Relaxed structures from a DFT study of an O vacancy holding one H in amorphous In-Ga-Zn oxide (In:Ga:Zn = 2:3:1)

They can include metastable forms and reference structures, such as a clean host or a free molecule. Learned potentials proposed many of the starting structures, and made any amorphous part.

A periodic cell (Ga36HIn24O101Zn12, charge -1), relaxed in HSE06:
174
Lattice="12.9229 0 0 0 12.9229 0 0 0 12.9229" pbc="T T T"
O 3.606 2.332 0.124
Zn 12.591 3.521 0.054
O 7.408 8.418 0.106
Ga 2.862 4.057 0.25
Zn 6.215 4.487 0.457
O 1.163 4.668 0.475
O 1.765 7.774 0.519
Zn 1.225 11.346 0.727
O 8.666 2.689 0.751
Ga 9.481 4.323 0.782
O 8.042 5.544 0.761
Ga 12.082 8.858 1.009
Zn 10.413 11.642 1.047
O 6.354 1.101 1.075
O 4.53 8.414 1.148
O 5.712 11.001 1.123
Ga 2.889 9.093 1.159
O 3.782 12.675 1.164
O 1.135 0.272 1.339
O 11.792 2.193 1.256
O 10.412 9.655 1.272
Ga 2.716 1.193 1.383
Ga 7.102 12.263 1.392
Zn 4.771 6.614 1.458
O 3.716 5.066 1.553
In 1.066 6.244 1.814
In 6.373 9.121 1.816
O 8.859 12.81 1.793
O 12.125 7.224 1.854
O 0.117 10.183 1.916
Ga 7.354 2.354 1.97
Ga 12.552 0.807 2.172
O 6.123 3.711 2.16
O 2.54 2.676 2.477
O 9.845 4.538 2.602
O 2.838 10.265 2.592
Zn 7.892 6.083 2.712
O 6.294 7.162 2.722
O 8.026 9.956 2.734
O 11.391 12.37 2.689
Zn 11.326 3.178 2.813
O 12.773 4.593 2.874
Ga 9.599 9.122 2.9
In 4.453 11.578 2.908
In 4.179 3.799 3.178
In 11.135 6.123 3.307
O 9.377 7.293 3.338
O 6.466 12.351 3.288
O 2.085 7.162 3.397
O 0.348 1.738 3.639
Ga 1.096 3.439 3.638
Ga 12.36 10.726 3.615
O 7.916 1.914 3.684
In 9.573 0.179 3.817
O 5.543 9.813 3.82
Zn 2.335 9.217 4.087
O 4.121 0.371 4.208
O 10.817 9.804 4.15
O 10.617 2.132 4.297
O 4.691 5.804 4.443
Zn 7.206 10.778 4.429
In 6.11 1.075 4.504
O 2.465 4.373 4.453
H 8.722 11.564 4.548
O 7.546 5.149 4.573
In 5.442 7.886 4.555
O 5.361 3.037 4.728
In 8.99 3.433 4.725
Ga 2.892 6.235 4.755
O 0.586 9.601 4.847
O 12.725 12.093 4.857
O 12.293 6.374 4.957
O 10.109 5.122 5.314
Ga 5.916 4.67 5.356
O 3.547 8.254 5.367
In 12.513 1.301 5.493
O 0.086 3.51 5.611
In 8.623 6.651 5.654
O 8.653 8.7 5.671
O 2.801 10.898 5.852
In 3.39 0.769 6.033
In 0.413 7.75 5.974
Ga 1.069 11.417 5.996
Ga 11.806 4.928 6.14
In 10.415 9.622 6.244
O 6.502 7.472 6.316
O 2.084 6.185 6.411
O 1.389 0.472 6.496
O 6.319 0.594 6.497
Ga 9.841 0.227 6.624
O 6.747 10.668 6.578
O 8.087 3.182 6.652
O 3.302 2.721 6.806
In 1.725 4.086 6.796
Ga 3.298 9.407 6.87
O 5.518 4.96 7.092
O 11.909 8.595 7.203
Ga 7.408 9.05 7.182
O 10.21 11.396 7.291
O 11.618 1.011 7.404
O 10.899 3.764 7.462
O 12.751 5.796 7.48
O 1.681 8.595 7.524
Ga 7.229 1.736 7.617
O 0.17 11.103 7.6
Ga 5.591 11.765 7.583
O 8.704 6.002 7.685
Ga 9.146 4.208 7.809
O 3.977 12.84 7.818
Ga 5.666 6.601 7.935
O 4.529 10.149 8.036
O 8.826 0.916 8.094
O 4.043 7.487 8.17
O 9.029 9.122 8.196
Ga 2.334 6.77 8.276
Zn 1.915 1.096 8.391
O 0.841 2.757 8.376
In 4.414 3.583 8.388
Ga 12.176 12.457 8.42
Ga 0.114 9.464 8.496
Ga 11.963 2.839 8.64
O 2.611 4.84 8.668
O 6.263 2.688 8.849
O 6.657 7.996 8.827
Ga 9.81 10.704 9.075
Ga 12.411 6.073 9.237
O 6.117 12.646 9.16
In 8.822 7.316 9.377
O 0.681 0.038 9.542
O 3.365 2.012 9.584
O 8.994 3.768 9.587
O 5.367 5.34 9.625
O 11.444 9.794 9.58
O 10.79 12.35 9.642
Ga 4.377 0.379 9.699
Ga 9.68 0.918 9.741
O 1.041 7.013 9.692
In 4.85 8.958 9.699
O 12.37 4.368 9.935
O 10.929 6.907 9.897
O 1.33 9.806 9.935
O 8.291 11.164 10.015
O 11.125 2.033 10.114
In 1.677 3.557 10.239
In 7.049 4.091 10.256
Ga 1.555 11.537 10.521
O 3.308 12.032 10.58
Zn 10.552 4.04 10.736
Ga 7.188 12.585 10.737
O 7.938 6.004 10.81
O 3.629 7.669 10.875
Ga 11.09 8.518 10.863
O 8.361 1.103 10.964
Ga 4.349 5.983 11.059
O 9.268 8.609 11.054
O 5.685 10.157 11.137
O 5.402 0.35 11.448
O 3.122 4.656 11.435
In 1.601 8.306 11.398
In 12.42 0.681 11.494
O 0.682 2.408 11.675
In 7.765 9.938 11.665
O 6.153 3.271 11.922
O 0.48 11.851 11.936
O 12.399 8.562 12.124
In 4.416 11.418 12.349
Ga 7.423 6.761 12.366
O 5.598 6.123 12.491
O 7.685 11.862 12.495
O 10.803 0.018 12.583
Ga 5.329 1.766 12.584
O 10.842 4.431 12.55
O 2.627 10.229 12.634
Zn 9.177 0.969 12.835

A periodic cell (Ga36In24O102Zn12), relaxed in r2SCAN:
174
Lattice="12.9229 0 0 0 12.9229 0 0 0 12.9229" pbc="T T T"
O 3.56 2.365 0.127
O 7.459 8.438 0.199
Ga 2.82 4.096 0.283
Zn 6.2 4.526 0.423
O 1.096 4.648 0.45
O 1.782 7.766 0.552
Zn 1.216 11.348 0.635
O 8.617 2.708 0.681
Ga 9.485 4.308 0.855
O 8.031 5.533 0.858
Zn 10.413 11.569 0.868
O 6.266 1.117 1.04
Ga 12.079 8.826 0.992
Ga 2.917 9.101 1.145
O 5.694 10.999 1.121
O 3.739 12.66 1.136
O 1.09 0.292 1.21
O 11.637 2.25 1.16
O 4.564 8.435 1.222
O 10.391 9.625 1.23
Ga 7.044 12.303 1.291
Ga 2.682 1.192 1.359
Zn 4.785 6.622 1.499
O 8.833 12.807 1.541
O 3.594 5.151 1.624
In 1.077 6.221 1.82
O 0.117 10.19 1.836
Ga 7.264 2.404 1.872
O 12.137 7.232 1.891
In 6.427 9.182 1.913
Ga 12.481 0.835 1.972
O 6.039 3.753 2.121
O 2.501 2.643 2.505
O 11.354 12.371 2.527
O 2.82 10.287 2.57
O 9.851 4.45 2.69
Zn 7.871 6.106 2.758
O 6.306 7.21 2.773
Zn 11.385 3.136 2.852
O 12.773 4.625 2.91
Ga 9.619 9.108 2.898
O 8.098 10.066 2.899
In 4.464 11.583 2.908
In 4.147 3.768 3.177
O 6.551 12.369 3.249
In 11.146 6.101 3.324
O 9.39 7.275 3.307
In 9.556 0.353 3.406
O 0.173 1.807 3.487
O 1.925 7.153 3.55
Ga 12.356 10.751 3.506
O 7.89 1.961 3.554
Ga 1.081 3.439 3.67
O 5.574 9.883 3.871
Zn 2.339 9.171 4.001
O 10.875 9.774 4.112
O 4.135 0.38 4.161
O 10.539 2.016 4.337
O 4.693 5.838 4.444
In 6.14 1.068 4.485
O 2.477 4.346 4.486
Zn 7.286 10.92 4.541
O 7.518 5.146 4.569
In 5.454 7.938 4.605
O 5.356 3.027 4.735
In 8.939 3.425 4.673
O 12.771 12.108 4.691
Ga 2.903 6.188 4.776
O 0.622 9.634 4.824
O 12.16 6.381 5.077
O 8.816 12.438 5.104
Ga 5.89 4.669 5.347
In 12.483 1.27 5.402
O 10.054 5.038 5.403
O 3.539 8.32 5.351
O 0.069 3.461 5.561
O 8.692 8.655 5.636
In 8.604 6.603 5.706
In 0.531 7.734 5.847
O 2.814 11.057 5.854
Ga 1.004 11.364 5.915
In 3.33 0.59 6.007
Ga 11.766 4.85 6.178
In 10.544 9.405 6.196
O 2.077 6.18 6.426
O 6.519 7.479 6.372
O 1.285 0.462 6.473
O 6.202 0.554 6.49
O 8.071 3.074 6.63
O 6.837 10.686 6.569
Ga 9.643 12.752 6.684
Ga 3.299 9.51 6.809
O 3.173 2.595 6.869
In 1.644 4.067 6.874
O 11.348 0.612 7.014
O 5.488 4.941 7.086
O 12.001 8.377 7.219
Ga 7.461 9.045 7.156
O 10.125 11.095 7.27
O 10.895 3.656 7.507
O 1.744 8.624 7.462
O 0.087 10.986 7.5
Ga 7.175 1.654 7.607
O 12.822 5.515 7.555
Ga 5.604 11.771 7.555
O 8.608 5.903 7.722
Ga 9.128 4.113 7.79
O 3.936 12.814 7.857
O 8.753 0.762 8.036
Ga 5.693 6.556 7.989
O 4.59 10.143 7.965
O 4.079 7.461 8.183
O 9.032 8.957 8.203
Zn 1.899 1.175 8.315
In 4.41 3.541 8.342
Ga 2.371 6.784 8.264
Ga 12.158 12.415 8.286
O 0.759 2.792 8.478
Ga 0.159 9.367 8.473
O 2.649 4.844 8.699
O 6.258 2.644 8.843
Ga 11.929 3.109 8.935
O 6.644 7.945 8.926
Ga 9.82 10.553 9.077
O 6.134 12.652 9.124
Ga 12.451 6.076 9.236
O 0.67 0.009 9.398
In 8.706 7.259 9.397
O 10.773 12.227 9.517
O 3.369 2.03 9.621
O 9.057 3.784 9.611
O 1.013 7.103 9.613
O 11.453 9.635 9.559
Ga 4.365 0.374 9.685
Ga 9.708 0.836 9.66
O 5.446 5.331 9.651
In 4.811 8.948 9.67
O 10.86 6.748 9.947
O 1.373 9.79 9.879
O 11.194 1.847 10.022
O 8.277 11.071 9.966
O 12.283 4.48 10.161
In 1.806 3.5 10.294
In 7.09 4.012 10.26
Ga 1.547 11.539 10.405
O 3.294 12.026 10.556
Ga 7.201 12.552 10.679
Zn 10.275 4.876 10.793
O 8.381 1.075 10.88
O 3.609 7.651 10.876
Ga 11.06 8.427 10.88
O 8.115 5.893 10.964
Ga 4.396 5.995 11.064
O 9.242 8.534 11.084
O 5.64 10.131 11.123
O 5.377 0.36 11.408
In 12.441 0.663 11.379
In 1.616 8.338 11.414
O 3.171 4.682 11.481
In 7.711 9.888 11.639
O 0.681 2.404 11.667
O 0.467 11.811 11.834
O 6.116 3.282 11.918
O 12.4 8.485 12.111
In 4.396 11.42 12.323
O 7.596 11.831 12.411
O 10.814 0.001 12.492
Ga 5.256 1.78 12.532
O 5.637 6.182 12.508
Ga 7.496 6.772 12.453
O 10.792 4.607 12.601
O 2.613 10.192 12.596
Zn 9.24 1.05 12.728
Zn 12.485 3.572 12.817

A periodic cell (Ga36HIn24O101Zn12, charge +1), relaxed in r2SCAN:
174
Lattice="12.9229 0 0 0 12.9229 0 0 0 12.9229" pbc="T T T"
O 7.471 8.424 0.174
O 3.511 2.363 0.331
Ga 2.729 4.075 0.253
O 1.049 4.776 0.36
Zn 6.144 4.478 0.456
O 1.652 7.825 0.56
O 8.626 2.551 0.734
Ga 9.438 4.191 0.838
Zn 1.242 11.339 0.78
O 11.925 1.849 0.862
O 8.033 5.451 0.869
Zn 10.439 11.461 0.9
Ga 12.136 8.732 0.997
O 6.248 1.11 1.109
O 4.463 8.323 1.136
Ga 2.859 9.089 1.143
O 5.678 10.943 1.101
O 3.778 12.677 1.122
O 10.415 9.483 1.262
Ga 6.959 12.299 1.268
Zn 4.703 6.525 1.518
Ga 2.672 1.133 1.574
O 3.472 5.086 1.669
O 8.758 12.341 1.734
O 1.19 0.077 1.801
In 6.298 9.061 1.799
In 1.113 6.24 1.857
O 12.104 7.16 1.945
O 0.133 10.099 1.88
Ga 7.266 2.388 1.955
Zn 11.806 3.305 2.023
Ga 12.448 0.655 2.197
O 6.015 3.739 2.177
H 8.417 10.665 2.314
O 10.095 4.177 2.599
O 2.833 10.252 2.582
O 11.3 12.189 2.589
O 6.249 7.138 2.727
O 2.392 2.535 2.771
Zn 7.767 5.979 2.762
O 8.145 9.857 2.815
O 12.907 4.651 2.881
Ga 9.75 8.871 2.908
In 4.434 11.559 2.889
In 4.064 3.747 3.249
O 9.368 7.098 3.346
O 6.483 12.284 3.298
In 11.163 5.93 3.365
O 12.632 1.974 3.518
O 1.993 7.178 3.542
Ga 12.352 10.693 3.54
O 7.909 1.88 3.603
Ga 1.001 3.417 3.838
O 5.599 9.768 3.776
In 9.365 12.564 3.812
Zn 2.328 9.169 4.041
O 4.116 0.38 4.118
O 10.867 9.691 4.139
In 6.114 1.062 4.487
O 7.566 5.065 4.538
O 4.681 5.793 4.467
O 2.426 4.38 4.592
In 5.437 7.865 4.6
Zn 7.126 10.823 4.554
In 9.068 3.201 4.732
O 12.715 12.108 4.73
O 5.31 3 4.778
Ga 2.893 6.216 4.826
O 0.614 9.642 4.859
O 12.173 6.343 5.109
O 10.185 1.334 5.185
Ga 5.945 4.629 5.338
O 10.116 4.908 5.301
O 3.554 8.335 5.386
In 12.451 1.251 5.49
O 0.068 3.445 5.622
In 8.656 6.558 5.625
O 8.663 8.636 5.582
In 0.462 7.761 5.919
O 2.79 11.062 5.856
Ga 0.977 11.384 5.948
In 3.307 0.569 5.96
Ga 11.759 4.844 6.245
In 10.441 9.535 6.248
O 6.525 7.415 6.338
O 1.298 0.466 6.439
O 6.399 0.506 6.463
O 2.05 6.251 6.468
O 6.766 10.632 6.505
O 8.035 3.153 6.64
Ga 9.934 0.272 6.767
Ga 3.287 9.532 6.838
O 3.118 2.568 6.871
In 1.655 4.123 6.898
O 5.524 4.928 7.077
Ga 7.429 9.001 7.106
O 9.968 11.372 7.108
O 11.945 8.488 7.227
O 11.618 0.868 7.38
O 1.722 8.678 7.536
O 0.038 11.072 7.534
Ga 5.627 11.781 7.532
Ga 7.223 1.688 7.615
O 10.891 3.695 7.587
O 12.814 5.56 7.598
O 8.738 5.967 7.671
Ga 9.11 4.142 7.819
O 4.019 12.848 7.777
Ga 5.698 6.548 7.983
O 4.586 10.166 7.982
O 8.859 0.967 8.107
O 9.044 9.094 8.116
In 4.445 3.502 8.248
O 4.098 7.475 8.192
Zn 1.887 1.223 8.267
Ga 2.378 6.825 8.3
O 0.769 2.866 8.519
Ga 0.113 9.468 8.498
Ga 12.273 12.49 8.504
O 2.731 4.855 8.679
O 6.247 2.626 8.843
O 6.686 7.982 8.846
Ga 11.929 3.071 9.002
Ga 9.764 10.721 8.98
O 6.129 12.662 9.114
Ga 12.426 6.114 9.274
In 8.735 7.346 9.339
O 0.813 0.074 9.472
O 11.379 9.743 9.523
O 10.742 12.282 9.514
O 3.433 2.012 9.582
O 8.991 3.795 9.622
Ga 4.366 0.349 9.658
O 5.492 5.378 9.662
O 1.035 7.075 9.665
In 4.828 8.961 9.666
Ga 9.748 0.908 9.784
O 10.846 6.839 9.939
O 1.233 9.896 9.988
O 8.248 11.134 9.955
O 11.226 1.905 10.232
In 1.988 3.466 10.23
O 12.158 4.531 10.214
In 7.037 3.971 10.295
O 3.337 11.953 10.503
Ga 1.538 11.642 10.551
Ga 7.178 12.607 10.654
Zn 10.101 4.997 10.784
O 8.329 1.138 10.894
O 3.605 7.662 10.878
Ga 11.026 8.543 10.856
O 8.144 5.923 10.951
O 9.205 8.585 11.043
Ga 4.419 6.016 11.071
O 5.652 10.105 11.147
O 5.337 0.378 11.424
In 1.592 8.365 11.403
O 3.255 4.649 11.499
In 7.718 9.937 11.63
O 0.808 2.565 11.651
In 12.373 0.906 11.829
O 6.067 3.233 11.961
O 12.362 8.508 12.086
O 0.627 12.14 12.051
Zn 12.552 4.026 12.204
In 4.38 11.412 12.296
O 7.56 11.914 12.393
O 10.652 12.728 12.419
O 5.652 6.151 12.535
Ga 7.505 6.739 12.463
Ga 5.176 1.747 12.61
O 10.718 4.566 12.564
O 2.587 10.213 12.61
Zn 9.098 0.838 12.752

A periodic cell (Ga36HIn24O101Zn12, charge +1), relaxed in HSE06:
174
Lattice="12.9229 0 0 0 12.9229 0 0 0 12.9229" pbc="T T T"
Ga 2.747 4.086 0.248
O 7.452 8.429 0.17
O 3.513 2.366 0.31
Zn 6.17 4.465 0.442
O 1.069 4.785 0.36
O 1.667 7.833 0.54
O 8.634 2.574 0.766
Zn 1.235 11.349 0.764
O 11.968 1.864 0.875
Ga 9.443 4.215 0.852
O 8.032 5.464 0.878
Zn 10.426 11.487 0.903
Ga 12.131 8.738 0.993
O 6.279 1.113 1.088
O 4.466 8.325 1.142
Ga 2.87 9.099 1.132
O 5.676 10.944 1.105
O 3.801 12.693 1.129
O 10.422 9.494 1.269
Ga 6.96 12.296 1.267
Zn 4.712 6.529 1.526
Ga 2.683 1.142 1.56
O 3.493 5.077 1.663
O 8.751 12.327 1.746
O 1.204 0.088 1.781
In 1.116 6.252 1.838
In 6.29 9.066 1.802
O 12.12 7.164 1.938
O 0.133 10.102 1.875
Ga 7.265 2.388 1.972
Zn 11.807 3.309 2.046
Ga 12.469 0.662 2.201
O 5.998 3.721 2.157
H 8.404 10.665 2.327
O 10.122 4.21 2.594
O 2.853 10.243 2.584
O 11.314 12.203 2.583
O 6.249 7.154 2.743
O 2.412 2.531 2.768
Zn 7.783 6.018 2.776
O 8.141 9.849 2.812
O 0.006 4.657 2.881
Ga 9.75 8.88 2.906
In 4.436 11.566 2.881
In 4.068 3.745 3.241
O 9.396 7.106 3.337
O 6.468 12.302 3.298
In 11.183 5.944 3.359
O 12.658 1.97 3.531
O 2.012 7.165 3.514
Ga 12.343 10.692 3.529
O 7.885 1.914 3.631
Ga 1.015 3.42 3.835
O 5.597 9.769 3.775
In 9.375 12.533 3.821
Zn 2.317 9.154 4.029
O 10.863 9.695 4.141
O 4.128 0.349 4.158
In 6.106 1.065 4.508
O 4.672 5.811 4.471
O 2.438 4.371 4.59
O 7.562 5.082 4.552
In 5.426 7.877 4.607
Zn 7.103 10.839 4.559
O 12.719 12.096 4.719
O 5.314 3.015 4.765
In 9.065 3.185 4.772
Ga 2.881 6.208 4.816
O 0.607 9.62 4.859
O 12.162 6.341 5.112
O 10.187 1.341 5.193
Ga 5.932 4.65 5.328
O 10.111 4.892 5.315
O 3.546 8.342 5.387
In 12.448 1.242 5.486
O 0.074 3.447 5.625
In 8.662 6.533 5.649
O 8.679 8.591 5.608
In 0.441 7.756 5.934
O 2.76 11.058 5.885
Ga 0.949 11.356 5.945
In 3.278 0.504 5.969
Ga 11.761 4.836 6.247
In 10.427 9.535 6.244
O 6.508 7.416 6.335
O 1.28 0.456 6.433
O 6.433 0.508 6.466
O 2.033 6.246 6.456
O 6.758 10.614 6.514
O 8.056 3.157 6.665
Ga 9.932 0.26 6.764
Ga 3.27 9.523 6.844
O 3.094 2.54 6.855
In 1.65 4.114 6.897
O 5.515 4.924 7.073
Ga 7.424 8.983 7.107
O 9.959 11.359 7.106
O 11.931 8.502 7.218
O 11.617 0.843 7.36
O 1.704 8.667 7.541
O 0.024 11.062 7.533
Ga 5.639 11.766 7.545
Ga 7.24 1.691 7.619
O 10.898 3.702 7.609
O 12.805 5.569 7.599
O 8.743 5.97 7.687
Ga 9.122 4.15 7.84
O 4.054 12.842 7.765
Ga 5.679 6.545 7.98
O 4.571 10.155 7.988
O 8.87 0.962 8.109
O 9.027 9.091 8.125
In 4.437 3.463 8.19
O 4.082 7.465 8.198
Zn 1.865 1.233 8.252
Ga 2.368 6.809 8.289
O 0.771 2.883 8.531
Ga 0.099 9.47 8.5
Ga 12.272 12.485 8.498
O 2.745 4.831 8.654
O 6.239 2.636 8.82
O 6.676 7.979 8.835
Ga 11.936 3.084 9.024
Ga 9.758 10.711 8.978
O 6.128 12.642 9.13
Ga 12.415 6.118 9.274
In 8.724 7.355 9.347
O 0.824 0.054 9.444
O 11.371 9.732 9.523
O 10.745 12.268 9.502
O 3.442 2.001 9.558
O 8.962 3.812 9.636
Ga 4.367 0.334 9.655
O 5.502 5.405 9.667
O 1.041 7.051 9.669
In 4.827 8.954 9.659
Ga 9.76 0.888 9.783
O 10.84 6.849 9.938
O 1.217 9.892 9.998
O 8.255 11.129 9.967
O 11.237 1.888 10.22
In 2.027 3.449 10.222
O 12.129 4.548 10.216
In 7.008 3.987 10.271
Ga 1.536 11.643 10.547
O 3.334 11.955 10.51
Ga 7.186 12.596 10.66
Zn 10.083 5.011 10.799
O 8.343 1.115 10.892
O 3.609 7.669 10.877
Ga 11.016 8.541 10.859
O 8.137 5.945 10.956
O 9.197 8.593 11.043
Ga 4.423 6.024 11.072
O 5.642 10.093 11.141
O 5.33 0.376 11.425
In 1.589 8.356 11.393
O 3.259 4.653 11.488
O 0.8 2.585 11.615
In 7.702 9.931 11.625
In 12.379 0.93 11.845
O 6.082 3.227 11.944
O 0.622 12.162 12.034
O 12.354 8.506 12.086
Zn 12.566 4.061 12.189
In 4.389 11.415 12.293
O 7.545 11.891 12.393
O 10.658 12.77 12.432
O 5.65 6.143 12.54
Ga 7.494 6.744 12.47
Ga 5.188 1.747 12.607
O 10.715 4.564 12.569
O 2.598 10.236 12.617
Zn 9.104 0.883 12.748

A periodic cell (Ga36HIn24O101Zn12, charge +1), relaxed in r2SCAN:
174
Lattice="12.9229 0 0 0 12.9229 0 0 0 12.9229" pbc="T T T"
Zn 12.549 3.488 0.03
Ga 2.88 4.059 0.146
Zn 9.744 1.307 0.242
O 3.586 2.326 0.176
O 1.178 4.588 0.432
O 1.749 7.754 0.486
Zn 5.854 4.695 0.599
Zn 1.167 11.368 0.578
O 8.665 2.799 0.676
Ga 9.464 4.462 0.73
O 8.067 5.696 0.798
Zn 10.489 11.543 0.897
Ga 12.168 8.805 0.971
Ga 7.254 12.373 1.003
O 1.094 0.34 1.103
O 11.56 2.107 1.146
O 4.536 8.461 1.131
Ga 2.843 9.093 1.143
O 6.354 1.133 1.159
O 10.468 9.575 1.171
O 3.749 12.626 1.219
O 5.865 11.169 1.265
Ga 2.698 1.172 1.404
O 3.916 4.92 1.437
In 6.425 9.138 1.713
O 8.903 12.801 1.673
In 1.031 6.172 1.773
O 12.107 7.177 1.821
O 0.181 10.173 1.792
Ga 7.373 2.485 1.921
Zn 4.324 6.751 1.908
Ga 12.52 0.757 2.021
O 6.232 3.864 2.257
O 11.425 12.292 2.524
O 9.834 4.532 2.575
O 8.101 9.976 2.64
O 2.844 10.232 2.596
O 2.613 2.449 2.722
Zn 7.76 6.017 2.728
O 6.26 7.248 2.738
Zn 11.317 3.127 2.785
O 12.784 4.489 2.75
Ga 9.662 9.1 2.795
In 4.434 11.498 2.927
O 2.54 6.92 3.048
In 4.223 3.714 3.219
In 11.106 6.089 3.295
O 9.349 7.327 3.426
O 0.15 1.748 3.495
Ga 12.469 10.614 3.547
O 7.994 1.986 3.581
In 9.646 0.161 3.697
Ga 1.06 3.384 3.692
O 5.642 9.927 3.89
O 10.756 9.947 4.066
Zn 2.328 9.347 4.17
O 4.595 0.167 4.269
O 10.541 2.174 4.312
O 2.477 4.344 4.433
O 4.747 5.738 4.437
Zn 7.452 10.503 4.421
O 0.475 9.186 4.465
In 6.498 0.963 4.638
O 7.533 5.218 4.602
In 5.471 7.916 4.559
O 0.127 12.008 4.63
O 7.893 12.339 4.624
In 8.987 3.54 4.678
Ga 2.936 6.205 4.72
O 5.429 2.917 4.788
O 12.5 6.175 4.777
H 10.653 12.716 5.178
In 12.302 1.151 5.34
O 10.126 5.24 5.276
O 3.54 8.17 5.269
Ga 5.933 4.604 5.404
O 0.101 3.451 5.545
In 8.615 6.825 5.577
O 8.446 9.029 5.584
O 2.773 10.702 5.731
In 0.299 7.669 5.92
In 3.752 1.071 5.98
Ga 1.301 11.723 5.995
Ga 11.828 4.891 6.065
In 10.389 9.741 6.142
O 1.638 0.638 6.239
O 2.063 6.174 6.35
O 6.489 7.598 6.378
O 8.044 3.234 6.636
O 6.053 0.778 6.676
In 1.752 4.075 6.729
O 3.449 2.896 6.835
Ga 3.291 9.253 6.831
O 5.553 5.026 7.12
O 11.869 8.711 7.079
O 6.889 10.932 7.081
Ga 7.366 9.08 7.309
O 11.803 1.095 7.366
O 10.892 3.785 7.38
O 12.627 5.935 7.395
O 1.627 8.558 7.413
O 0.178 11.201 7.43
O 9.986 11.322 7.397
O 8.694 6.078 7.586
Ga 7.14 1.919 7.68
Ga 9.155 4.287 7.749
Ga 5.291 11.856 7.731
Ga 8.285 11.965 7.741
O 3.745 0.017 7.881
O 4.464 10.177 7.949
Ga 5.653 6.662 7.975
O 8.589 0.819 8.09
O 3.987 7.574 8.069
O 9.061 8.989 8.131
Zn 1.925 1.104 8.228
Ga 2.275 6.779 8.234
O 0.89 2.79 8.305
Ga 0.226 9.53 8.335
Ga 12.117 12.488 8.321
Ga 11.976 2.71 8.427
In 4.41 3.743 8.512
O 2.566 4.926 8.654
O 6.592 8.118 8.905
O 6.239 2.791 8.995
Ga 12.381 6.093 9.191
Ga 9.951 10.489 9.248
O 5.953 12.745 9.231
In 8.872 7.277 9.341
O 0.695 0.056 9.423
O 9.005 3.9 9.54
O 11.691 9.784 9.517
O 3.331 2.167 9.637
O 5.397 5.469 9.632
O 0.976 7.091 9.631
O 8.227 11.345 9.598
O 10.802 12.319 9.625
Ga 9.662 0.896 9.707
In 4.699 9.025 9.678
Ga 4.269 0.568 9.814
O 1.538 9.843 9.763
O 12.398 4.391 9.865
O 10.906 6.931 9.94
O 11.112 2.036 9.979
In 1.589 3.604 10.196
In 7.103 4.159 10.374
Ga 1.564 11.566 10.396
Zn 10.618 3.98 10.661
O 9.457 9.152 10.748
O 3.27 12.167 10.653
Ga 7.128 12.837 10.701
O 8.004 6.118 10.843
O 3.567 7.699 10.817
Ga 11.226 8.544 10.807
O 8.344 1.265 10.879
Ga 4.344 6.056 11.073
O 5.562 10.23 11.105
In 12.439 0.643 11.342
In 1.606 8.369 11.342
O 3.14 4.686 11.364
In 7.629 9.963 11.366
O 5.386 0.465 11.533
O 0.621 2.403 11.638
O 0.406 11.746 11.778
O 6.112 3.429 12.057
O 12.476 8.557 12.085
O 7.663 11.842 12.213
O 5.579 6.257 12.446
Ga 7.355 6.812 12.394
In 4.367 11.499 12.383
O 10.803 12.881 12.448
O 10.839 4.429 12.493
O 2.624 10.236 12.609
Ga 5.343 1.885 12.654
O 7.482 8.544 12.876
